Relaxed point defects in Sc2C (P-3m1)

Each is one defect in a periodic cell, named by the atoms that it adds and removes. Nearby atoms may have rearranged, and its site needn't be the most stable one. Unless it was free, the lattice is the bulk crystal's, which may come from another functional.

Tc in place of one Sc atom (C18Sc35Tc, net moment 0.7 μB), relaxed in r2SCAN:
54
Lattice="5.0069 -8.6723 0 -10.0139 0 0 -15.0208 8.6723 -11.2229" pbc="T T T"
C -16.679 -0.006 -11.214
C -13.362 -0.006 -11.214
C -20.028 0.105 -11.185
C -21.605 2.838 -11.185
C -18.45 2.838 -11.185
C -15.021 2.883 -11.18
C -20.028 5.794 -11.214
C -16.697 5.786 -11.18
C -13.345 5.786 -11.18
Tc -20.028 1.927 -10.329
Sc -18.349 -0.929 -9.972
Sc -11.692 -0.929 -9.972
Sc -16.715 1.902 -9.972
Sc -13.327 1.902 -9.972
Sc -21.662 4.809 -9.972
Sc -18.393 4.809 -9.972
Sc -15.021 4.818 -9.952
Sc -20.028 7.709 -9.992
Sc -11.691 0.959 -6.872
Sc -8.337 0.959 -6.872
Sc -10.014 3.863 -6.872
Sc -13.348 -1.929 -6.837
Sc -10.014 -1.944 -6.824
Sc -6.68 -1.929 -6.837
Sc -15.021 0.968 -6.837
Sc -16.676 3.863 -6.824
Sc -13.366 3.863 -6.824
C -10.014 0.009 -5.656
C -11.675 2.886 -5.656
C -8.353 2.886 -5.656
C -11.682 -2.891 -5.591
C -8.346 -2.891 -5.591
C -5.007 -2.894 -5.623
C -13.349 0.002 -5.623
C -6.679 0.002 -5.623
C -15.021 2.892 -5.591
Sc -10.014 -3.854 -4.356
Sc -6.666 -3.861 -4.387
Sc -3.348 -3.861 -4.387
Sc -11.682 -0.952 -4.387
Sc -8.346 -0.952 -4.387
Sc -5.007 -0.964 -4.394
Sc -13.341 1.922 -4.387
Sc -10.014 1.927 -4.421
Sc -6.686 1.922 -4.387
Sc -5.007 -4.779 -1.281
Sc -8.311 0.944 -1.281
Sc -1.703 0.944 -1.281
Sc 0 -7.681 -1.209
Sc -1.687 -4.828 -1.169
Sc 1.687 -4.828 -1.169
Sc -6.7 -1.941 -1.209
Sc -3.314 -1.941 -1.209
Sc 0 -1.906 -1.169
